Relaxed structures from a DFT study of CHCHCCH adsorbed on Ir(211)

They can include metastable forms and reference structures, such as a clean host or a free molecule. Learned potentials proposed many of the starting structures, and made any amorphous part.

A slab (C4H3Ir72), relaxed in rev-vdW-DF2 with the first 36 atoms held:
79
Lattice="10.5678 0 0 -2.1136 10.3543 0 0 0 25" pbc="T T F"
Ir 9.511 0.863 6
Ir 7.397 2.589 6
Ir 5.284 4.314 6
Ir 3.17 6.04 6
Ir 1.057 7.766 6
Ir -1.057 9.492 6
Ir 3.523 0 6.788
Ir 1.409 1.726 6.788
Ir -0.705 3.451 6.788
Ir 7.75 5.177 6.788
Ir 5.636 6.903 6.788
Ir 3.523 8.629 6.788
Ir 5.988 0.863 7.575
Ir 3.875 2.589 7.575
Ir 1.761 4.314 7.575
Ir -0.352 6.04 7.575
Ir 8.102 7.766 7.575
Ir 5.988 9.492 7.575
Ir 0 0 8.363
Ir 8.454 1.726 8.363
Ir 6.341 3.451 8.363
Ir 4.227 5.177 8.363
Ir 2.114 6.903 8.363
Ir 0 8.629 8.363
Ir 2.466 0.863 9.151
Ir 0.352 2.589 9.151
Ir 8.806 4.314 9.151
Ir 6.693 6.04 9.151
Ir 4.579 7.766 9.151
Ir 2.466 9.492 9.151
Ir 7.045 0 9.938
Ir 4.932 1.726 9.938
Ir 2.818 3.451 9.938
Ir 0.705 5.177 9.938
Ir -1.409 6.903 9.938
Ir 7.045 8.629 9.938
Ir 9.496 0.851 10.712
Ir 7.379 2.578 10.72
Ir 5.269 4.296 10.71
Ir 3.152 6.027 10.71
Ir 1.044 7.76 10.714
Ir -1.076 9.471 10.719
Ir 1.387 1.705 11.46
Ir 9.831 3.436 11.479
Ir 7.725 5.126 11.494
Ir 5.618 6.877 11.454
Ir 3.497 8.61 11.452
Ir 1.386 10.33 11.457
Ir 3.878 2.591 12.243
Ir 8.109 7.763 12.249
Ir 5.994 9.503 12.248
Ir 5.99 0.87 12.257
Ir 1.773 4.312 12.256
Ir -0.357 6.033 12.252
Ir 8.442 1.713 13.096
Ir 4.221 5.216 13.091
Ir 2.096 6.895 13.131
Ir -0.002 0.013 13.153
Ir 6.316 3.478 13.243
Ir -0.003 8.631 13.153
Ir 2.429 0.845 13.769
Ir 0.344 2.574 13.777
Ir 6.685 6.094 13.783
Ir 4.566 7.763 13.774
Ir 2.447 9.453 13.78
Ir 8.814 4.284 13.924
Ir 2.821 3.433 14.547
Ir 0.701 5.107 14.5
Ir 9.121 6.873 14.505
Ir 6.989 8.591 14.499
Ir 4.873 10.267 14.496
Ir 4.873 1.578 14.552
C 5.85 3.465 15.25
C 4.486 3.406 15.687
C 8.235 3.843 15.799
C 6.953 3.555 16.178
H 8.999 3.872 16.584
H 4.309 3.418 16.776
H 6.723 3.408 17.243

A slab (C4H3Ir72), relaxed in rev-vdW-DF2 with the first 36 atoms held:
79
Lattice="10.5678 0 0 -2.1136 10.3543 0 0 0 25" pbc="T T F"
Ir 9.511 0.863 6
Ir 7.397 2.589 6
Ir 5.284 4.314 6
Ir 3.17 6.04 6
Ir 1.057 7.766 6
Ir -1.057 9.492 6
Ir 3.523 0 6.788
Ir 1.409 1.726 6.788
Ir -0.705 3.451 6.788
Ir 7.75 5.177 6.788
Ir 5.636 6.903 6.788
Ir 3.523 8.629 6.788
Ir 5.988 0.863 7.575
Ir 3.875 2.589 7.575
Ir 1.761 4.314 7.575
Ir -0.352 6.04 7.575
Ir 8.102 7.766 7.575
Ir 5.988 9.492 7.575
Ir 0 0 8.363
Ir 8.454 1.726 8.363
Ir 6.341 3.451 8.363
Ir 4.227 5.177 8.363
Ir 2.114 6.903 8.363
Ir 0 8.629 8.363
Ir 2.466 0.863 9.151
Ir 0.352 2.589 9.151
Ir 8.806 4.314 9.151
Ir 6.693 6.04 9.151
Ir 4.579 7.766 9.151
Ir 2.466 9.492 9.151
Ir 7.045 0 9.938
Ir 4.932 1.726 9.938
Ir 2.818 3.451 9.938
Ir 0.705 5.177 9.938
Ir -1.409 6.903 9.938
Ir 7.045 8.629 9.938
Ir 9.499 0.838 10.722
Ir 7.383 2.565 10.715
Ir 5.266 4.293 10.716
Ir 3.152 6.021 10.715
Ir 1.05 7.741 10.697
Ir -1.078 9.478 10.705
Ir 1.369 1.691 11.476
Ir 9.84 3.425 11.463
Ir 7.729 5.154 11.463
Ir 5.613 6.877 11.457
Ir 3.498 8.587 11.468
Ir 1.383 10.325 11.45
Ir 6.001 0.869 12.248
Ir -0.355 6.041 12.241
Ir 8.106 7.771 12.242
Ir 3.873 2.6 12.251
Ir 1.751 4.324 12.269
Ir 6.003 9.487 12.266
Ir 8.476 1.705 13.136
Ir 6.35 3.446 13.121
Ir 4.209 5.187 13.125
Ir 0.062 8.677 13.06
Ir 2.106 6.943 13.315
Ir -2.049 10.326 13.396
Ir 2.506 0.916 13.797
Ir 0.33 2.579 13.794
Ir 8.793 4.269 13.783
Ir 6.632 6.005 13.771
Ir 4.567 7.745 13.795
Ir 2.519 9.547 13.789
Ir 4.905 1.701 14.5
Ir 2.772 3.414 14.507
Ir 0.645 5.138 14.527
Ir 6.977 8.525 14.508
Ir 4.9 10.309 14.503
Ir 8.999 6.725 14.562
C 0.03 8.046 14.99
C 1.13 7.095 15.188
C 8.579 9.574 15.358
C -1.013 8.563 15.822
H 1.739 7.146 16.104
H 8.257 10.287 16.131
H -1.003 8.352 16.9

A slab (C4H3Ir72), relaxed in rev-vdW-DF2 with the first 36 atoms held:
79
Lattice="10.5678 0 0 -2.1136 10.3543 0 0 0 25" pbc="T T F"
Ir 9.511 0.863 6
Ir 7.397 2.589 6
Ir 5.284 4.314 6
Ir 3.17 6.04 6
Ir 1.057 7.766 6
Ir -1.057 9.492 6
Ir 3.523 0 6.788
Ir 1.409 1.726 6.788
Ir -0.705 3.451 6.788
Ir 7.75 5.177 6.788
Ir 5.636 6.903 6.788
Ir 3.523 8.629 6.788
Ir 5.988 0.863 7.575
Ir 3.875 2.589 7.575
Ir 1.761 4.314 7.575
Ir -0.352 6.04 7.575
Ir 8.102 7.766 7.575
Ir 5.988 9.492 7.575
Ir 0 0 8.363
Ir 8.454 1.726 8.363
Ir 6.341 3.451 8.363
Ir 4.227 5.177 8.363
Ir 2.114 6.903 8.363
Ir 0 8.629 8.363
Ir 2.466 0.863 9.151
Ir 0.352 2.589 9.151
Ir 8.806 4.314 9.151
Ir 6.693 6.04 9.151
Ir 4.579 7.766 9.151
Ir 2.466 9.492 9.151
Ir 7.045 0 9.938
Ir 4.932 1.726 9.938
Ir 2.818 3.451 9.938
Ir 0.705 5.177 9.938
Ir -1.409 6.903 9.938
Ir 7.045 8.629 9.938
Ir 9.495 0.845 10.715
Ir 7.375 2.564 10.717
Ir 5.269 4.295 10.713
Ir 3.157 6.025 10.714
Ir 1.036 7.745 10.716
Ir -1.075 9.474 10.711
Ir 1.391 1.708 11.456
Ir 9.839 3.431 11.458
Ir 7.732 5.148 11.459
Ir 5.625 6.881 11.457
Ir 3.488 8.592 11.471
Ir 1.371 10.312 11.467
Ir 5.987 0.873 12.257
Ir 3.868 2.608 12.262
Ir 1.768 4.317 12.252
Ir -0.347 6.027 12.253
Ir 8.117 7.765 12.259
Ir 5.995 9.499 12.252
Ir 8.463 1.723 13.133
Ir 6.337 3.461 13.133
Ir 4.222 5.19 13.099
Ir -2.099 10.345 13.137
Ir 2.158 6.932 13.202
Ir 0.032 8.655 13.258
Ir 2.457 0.902 13.79
Ir 0.322 2.527 13.755
Ir 8.753 4.295 13.777
Ir 6.67 6.022 13.783
Ir 4.623 7.769 13.79
Ir 2.497 9.563 13.796
Ir 4.881 1.71 14.506
Ir 9.115 6.851 14.512
Ir 7.004 8.568 14.499
Ir 4.905 10.306 14.5
Ir 2.796 3.458 14.563
Ir 0.514 4.996 14.634
C 1.395 6.888 15.087
C 0.295 7.864 15.162
H 0.198 8.514 16.045
C 2.265 4.686 16.06
C 1.73 6.008 16.186
H 2.242 4.129 17.011
H 1.318 6.279 17.169

A slab (C4H3Ir72), relaxed in rev-vdW-DF2 with the first 36 atoms held:
79
Lattice="10.5678 0 0 -2.1136 10.3543 0 0 0 25" pbc="T T F"
Ir 9.511 0.863 6
Ir 7.397 2.589 6
Ir 5.284 4.314 6
Ir 3.17 6.04 6
Ir 1.057 7.766 6
Ir -1.057 9.492 6
Ir 3.523 0 6.788
Ir 1.409 1.726 6.788
Ir -0.705 3.451 6.788
Ir 7.75 5.177 6.788
Ir 5.636 6.903 6.788
Ir 3.523 8.629 6.788
Ir 5.988 0.863 7.575
Ir 3.875 2.589 7.575
Ir 1.761 4.314 7.575
Ir -0.352 6.04 7.575
Ir 8.102 7.766 7.575
Ir 5.988 9.492 7.575
Ir 0 0 8.363
Ir 8.454 1.726 8.363
Ir 6.341 3.451 8.363
Ir 4.227 5.177 8.363
Ir 2.114 6.903 8.363
Ir 0 8.629 8.363
Ir 2.466 0.863 9.151
Ir 0.352 2.589 9.151
Ir 8.806 4.314 9.151
Ir 6.693 6.04 9.151
Ir 4.579 7.766 9.151
Ir 2.466 9.492 9.151
Ir 7.045 0 9.938
Ir 4.932 1.726 9.938
Ir 2.818 3.451 9.938
Ir 0.705 5.177 9.938
Ir -1.409 6.903 9.938
Ir 7.045 8.629 9.938
Ir 9.494 0.843 10.712
Ir 7.378 2.571 10.721
Ir 5.263 4.294 10.727
Ir 3.153 6.025 10.706
Ir 1.04 7.746 10.708
Ir -1.078 9.468 10.718
Ir 1.395 1.698 11.461
Ir 9.847 3.426 11.457
Ir 7.715 5.13 11.47
Ir 5.613 6.865 11.464
Ir 3.505 8.611 11.453
Ir 1.38 10.327 11.457
Ir 5.996 9.502 12.248
Ir 5.983 0.871 12.252
Ir 3.868 2.589 12.254
Ir 1.772 4.314 12.253
Ir -0.337 6.031 12.262
Ir 8.108 7.765 12.258
Ir 10.55 0.015 13.128
Ir 8.436 1.742 13.142
Ir 2.122 6.92 13.08
Ir -0.004 8.61 13.115
Ir 4.243 5.26 13.161
Ir 6.322 3.489 13.304
Ir 2.452 0.778 13.779
Ir 0.303 2.559 13.762
Ir 8.831 4.304 13.78
Ir 6.751 6.078 13.798
Ir 4.581 7.815 13.783
Ir 2.448 9.466 13.781
Ir 4.867 1.618 14.505
Ir 9.154 6.84 14.507
Ir 7.004 8.589 14.499
Ir 4.886 10.298 14.495
Ir 2.645 3.212 14.629
Ir 0.733 5.193 14.56
C 3.767 4.904 15.117
C 5.786 3.331 15.304
C 2.429 5.137 15.654
C 4.612 3.987 15.847
H 6.594 3.119 16.016
H 2.317 5.189 16.751
H 4.432 3.868 16.925

A slab (C4H3Ir72), relaxed in rev-vdW-DF2 with the first 36 atoms held:
79
Lattice="10.5678 0 0 -2.1136 10.3543 0 0 0 25" pbc="T T F"
Ir 9.511 0.863 6
Ir 7.397 2.589 6
Ir 5.284 4.314 6
Ir 3.17 6.04 6
Ir 1.057 7.766 6
Ir -1.057 9.492 6
Ir 3.523 0 6.788
Ir 1.409 1.726 6.788
Ir -0.705 3.451 6.788
Ir 7.75 5.177 6.788
Ir 5.636 6.903 6.788
Ir 3.523 8.629 6.788
Ir 5.988 0.863 7.575
Ir 3.875 2.589 7.575
Ir 1.761 4.314 7.575
Ir -0.352 6.04 7.575
Ir 8.102 7.766 7.575
Ir 5.988 9.492 7.575
Ir 0 0 8.363
Ir 8.454 1.726 8.363
Ir 6.341 3.451 8.363
Ir 4.227 5.177 8.363
Ir 2.114 6.903 8.363
Ir 0 8.629 8.363
Ir 2.466 0.863 9.151
Ir 0.352 2.589 9.151
Ir 8.806 4.314 9.151
Ir 6.693 6.04 9.151
Ir 4.579 7.766 9.151
Ir 2.466 9.492 9.151
Ir 7.045 0 9.938
Ir 4.932 1.726 9.938
Ir 2.818 3.451 9.938
Ir 0.705 5.177 9.938
Ir -1.409 6.903 9.938
Ir 7.045 8.629 9.938
Ir 9.499 0.852 10.705
Ir 7.383 2.58 10.716
Ir 5.271 4.3 10.721
Ir 3.159 6.021 10.709
Ir 1.043 7.747 10.716
Ir -1.067 9.474 10.717
Ir 1.397 1.694 11.482
Ir 9.844 3.432 11.464
Ir 7.728 5.153 11.457
Ir 5.615 6.884 11.465
Ir 3.495 8.601 11.457
Ir 1.393 10.329 11.472
Ir 5.989 0.863 12.248
Ir 6.003 9.506 12.243
Ir 3.861 2.582 12.256
Ir 1.767 4.327 12.255
Ir -0.363 6.056 12.264
Ir 8.098 7.767 12.257
Ir 10.519 0.03 13.081
Ir 8.449 1.741 13.136
Ir 2.121 6.894 13.111
Ir 6.338 3.453 13.171
Ir 4.226 5.185 13.156
Ir -0.015 8.605 13.16
Ir 0.35 2.587 13.787
Ir 8.788 4.31 13.782
Ir 6.669 6.011 13.778
Ir 4.559 7.768 13.775
Ir 2.44 0.843 13.941
Ir 2.511 9.494 13.86
Ir 4.95 1.742 14.5
Ir 2.753 3.417 14.507
Ir 0.648 5.104 14.502
Ir 6.98 8.587 14.537
Ir 4.934 10.3 14.502
Ir 9.152 6.814 14.612
C -0.005 9.211 15.106
C 1.228 9.821 15.405
C 8.29 8.299 16.003
C -0.868 8.51 16.044
H 1.519 10.11 16.422
H 7.849 7.936 16.943
H -0.365 8.252 16.986
